Relaxed structures from a DFT study of the gas-phase oxidative addition Rh(acac) + NH3 → RhH(acac)(NH2); acac: acetylacetonate

They can include metastable forms and fragments. Learned potentials proposed many of the starting structures.

A free molecule (5 C, 10 H, 1 N, 2 O and 1 Rh atoms, singlet), relaxed in ωB97X-D3(BJ):
19
pbc="F F F"
Rh 0.911 -0.814 -1.614
C 1.368 0.108 2.584
H 2.292 0.695 2.466
H 1.662 -0.902 2.909
H 0.736 0.571 3.353
C 0.673 0.014 1.248
O 1.362 -0.535 0.33
C -0.633 0.505 1.1
H -1.116 0.963 1.963
C -1.361 0.395 -0.093
C -2.788 0.886 -0.156
H -3.442 0.053 -0.457
H -2.865 1.661 -0.934
H -3.131 1.293 0.804
O -0.926 -0.107 -1.178
H 1.483 0.484 -2.113
N 1.755 -1.579 -3.1
H 2.312 -1.119 -3.806
H 1.709 -2.572 -3.305

A free molecule (5 C, 10 H, 1 N, 2 O and 1 Rh atoms, triplet), relaxed in ωB97X-D3(BJ):
19
pbc="F F F"
Rh 1.394 -0.717 -1.435
C -2.687 -0.471 0.167
H -2.889 -1.551 0.236
H -3.18 -0.106 -0.747
H -3.113 0.038 1.041
C -1.196 -0.26 0.034
O -0.662 -0.834 -0.967
C -0.531 0.525 0.997
H -1.145 0.954 1.789
C 0.85 0.781 1.063
C 1.389 1.615 2.201
H 1.902 2.495 1.784
H 2.142 1.027 2.747
H 0.604 1.943 2.895
O 1.739 0.37 0.245
H 2.424 0.087 -2.267
N 1.088 -1.791 -2.944
H 1.72 -1.978 -3.709
H 0.15 -2.127 -3.13

The reactants' complex (5 C, 10 H, 1 N, 2 O and 1 Rh atoms, triplet), relaxed in ωB97X-D3(BJ):
19
pbc="F F F"
Rh -0.292 0.517 2.061
C 1.042 1.092 -2.171
H 2.101 1.331 -1.99
H 0.963 0.428 -3.042
H 0.526 2.04 -2.39
C 0.45 0.491 -0.907
O 0.518 1.224 0.12
C -0.11 -0.807 -0.996
H -0.068 -1.271 -1.982
C -0.716 -1.584 0.014
C -1.237 -2.958 -0.363
H -2.313 -3.007 -0.135
H -1.077 -3.202 -1.422
H -0.738 -3.713 0.264
O -0.89 -1.28 1.234
N 0.363 2.425 2.864
H 1.08 2.376 3.58
H -0.372 3.028 3.216
H 0.769 2.87 2.043
